Relaxed surfaces of PtCu6O8 (Pmmm)

Miller indices refer to the conventional cell with roughly a = 2.8 Å, b = 5.9 Å, c = 10.4 Å. A slab's termination, or an adsorbate's site, needn't be the most stable one. Unless it was free, the lattice is the bulk crystal's, which may come from another functional.

A (010) slab (12 Cu, 16 O and 2 Pt atoms, net moment 1.8 μB), relaxed in r2SCAN with the first 15 atoms held:
30
Lattice="2.8245 0 0 0 10.3813 0 0 0 24.4937" pbc="T T F"
O 0 1.39 9.872
O 0 8.992 9.872
Cu 1.412 2.601 9.971
Cu 1.412 7.78 9.971
O 0 3.903 10.096
O 0 6.478 10.096
Cu 0 5.191 11.534
O 0 1.398 12.96
Cu 1.412 2.622 12.996
O 0 3.921 13.012
O 0 6.46 13.012
Cu 1.412 7.76 12.996
O 0 8.983 12.96
Pt 0 0 14.337
Cu 0 5.191 14.486
O 0 1.401 7.075
O 0 8.981 7.075
Cu 1.412 2.62 7.215
Cu 1.412 7.761 7.215
O 0 3.817 7.294
O 0 6.565 7.294
Pt 0 0 8.48
Cu 0 5.191 8.601
O 0 1.325 15.783
Cu 1.412 2.521 15.822
Cu 1.412 7.86 15.822
O 0 9.056 15.783
O 0 3.785 15.914
O 0 6.596 15.914
Cu 0 5.191 17.137

A (010) slab (24 Cu, 32 O and 4 Pt atoms, net moment 1.8 μB), relaxed in r2SCAN with the first 26 atoms held:
60
Lattice="2.8245 0 0 0 20.7626 0 0 0 25.9191" pbc="T T F"
O 0 1.39 11.297
O 0 8.992 11.297
O 0 11.771 11.297
O 0 19.373 11.297
Cu 1.412 2.601 11.396
Cu 1.412 7.78 11.396
Cu 1.412 12.982 11.396
Cu 1.412 18.162 11.396
O 0 3.903 11.521
O 0 6.478 11.521
O 0 14.284 11.521
O 0 16.86 11.521
Cu 0 5.191 12.96
Cu 0 15.572 12.96
O 0 1.398 14.385
Cu 1.412 2.622 14.421
O 0 3.921 14.437
O 0 6.46 14.437
Cu 1.412 7.76 14.421
O 0 8.983 14.385
O 0 11.779 14.385
Cu 1.412 13.003 14.421
O 0 14.302 14.437
O 0 16.842 14.437
Cu 1.412 18.141 14.421
O 0 19.365 14.385
Cu 0 5.191 7.416
O 0 1.298 8.453
O 0 9.083 8.453
O 0 11.812 8.505
O 0 19.332 8.505
Cu 1.412 2.499 8.554
O 0 3.769 8.616
O 0 6.612 8.616
Cu 1.412 7.882 8.554
Cu 1.412 13.027 8.64
Cu 1.412 18.117 8.64
O 0 14.22 8.709
O 0 16.924 8.709
Pt 0 10.412 9.903
Pt 0 20.732 9.903
Cu 0 15.572 10.031
Cu 0 5.191 10.052
Pt 0 0.028 15.773
Pt 0 10.354 15.773
Cu 0 5.191 15.929
Cu 0 15.572 15.909
O 0 1.409 17.191
Cu 1.412 2.628 17.173
O 0 3.826 17.23
O 0 6.556 17.23
Cu 1.412 7.754 17.173
O 0 8.972 17.191
O 0 11.678 17.226
O 0 19.466 17.226
Cu 1.412 12.878 17.256
O 0 14.148 17.335
O 0 16.995 17.335
Cu 1.412 18.266 17.256
Cu 0 15.572 18.533

A (011) slab (36 Cu, 48 O and 6 Pt atoms), relaxed in r2SCAN with the first 30 atoms held:
90
Lattice="2.8245 0 0 0 23.8318 0 0 0 28.3909" pbc="T T F"
O 0 0.568 12.206
O 0 12.484 12.206
O 0 6.316 12.335
O 0 18.232 12.335
Cu 1.412 1.575 12.887
Cu 1.412 13.491 12.887
Cu 0 4.486 12.996
Cu 1.412 7.456 12.959
Cu 0 16.402 12.996
Cu 1.412 19.372 12.959
O 0 8.54 13.528
O 0 20.456 13.528
O 0 2.648 13.636
O 0 14.564 13.636
O 0 4.892 14.9
O 0 10.976 14.901
O 0 16.807 14.9
O 0 22.891 14.901
Cu 1.412 6.087 15.43
Pt 0 9.082 15.414
Cu 1.412 18.003 15.43
Pt 0 20.998 15.414
Cu 1.412 0.108 15.533
Cu 0 3.064 15.521
Cu 1.412 12.024 15.533
Cu 0 14.98 15.521
O 0 7.191 15.938
O 0 19.107 15.938
O 0 1.232 16.185
O 0 13.148 16.185
O 0 3.826 7.09
O 0 15.74 7.091
O 0 9.256 7.296
O 0 21.172 7.296
Cu 1.412 4.744 7.753
Cu 1.412 16.659 7.754
Cu 0 7.571 7.949
Cu 1.412 10.32 7.885
Cu 0 19.486 7.949
Cu 1.412 22.235 7.885
O 0 11.422 8.412
O 0 23.338 8.412
O 0 5.771 8.491
O 0 17.686 8.492
O 0 1.953 9.778
O 0 13.869 9.778
O 0 7.839 10.053
O 0 19.755 10.053
Pt 0 0.061 10.308
Pt 0 11.977 10.308
Cu 1.412 3.008 10.387
Cu 0 5.98 10.438
Cu 1.412 14.924 10.387
Cu 0 17.896 10.438
Cu 1.412 9.001 10.508
Cu 1.412 20.917 10.508
O 0 10.123 10.916
O 0 22.038 10.916
O 0 4.13 11.047
O 0 16.046 11.047
O 0 9.575 17.325
O 0 21.491 17.325
O 0 3.454 17.434
O 0 15.37 17.434
Cu 1.412 10.629 17.929
Cu 1.412 22.545 17.929
Cu 0 1.624 18.085
Cu 1.412 4.562 18.111
Cu 0 13.54 18.085
Cu 1.412 16.478 18.11
O 0 11.694 18.624
O 0 23.61 18.624
O 0 5.647 18.738
O 0 17.563 18.737
O 0 2.018 20.015
O 0 13.934 20.015
Cu 1.412 3.23 20.522
Cu 1.412 15.146 20.521
Cu 0 0.232 20.604
Pt 0 6.274 20.569
Cu 0 12.147 20.604
Pt 0 18.191 20.568
O 0 4.368 21.045
O 0 16.284 21.044
O 0 8.07 21.161
O 0 19.986 21.161
Cu 1.412 9.337 21.255
Cu 1.412 21.254 21.255
O 0 10.54 21.423
O 0 22.457 21.423
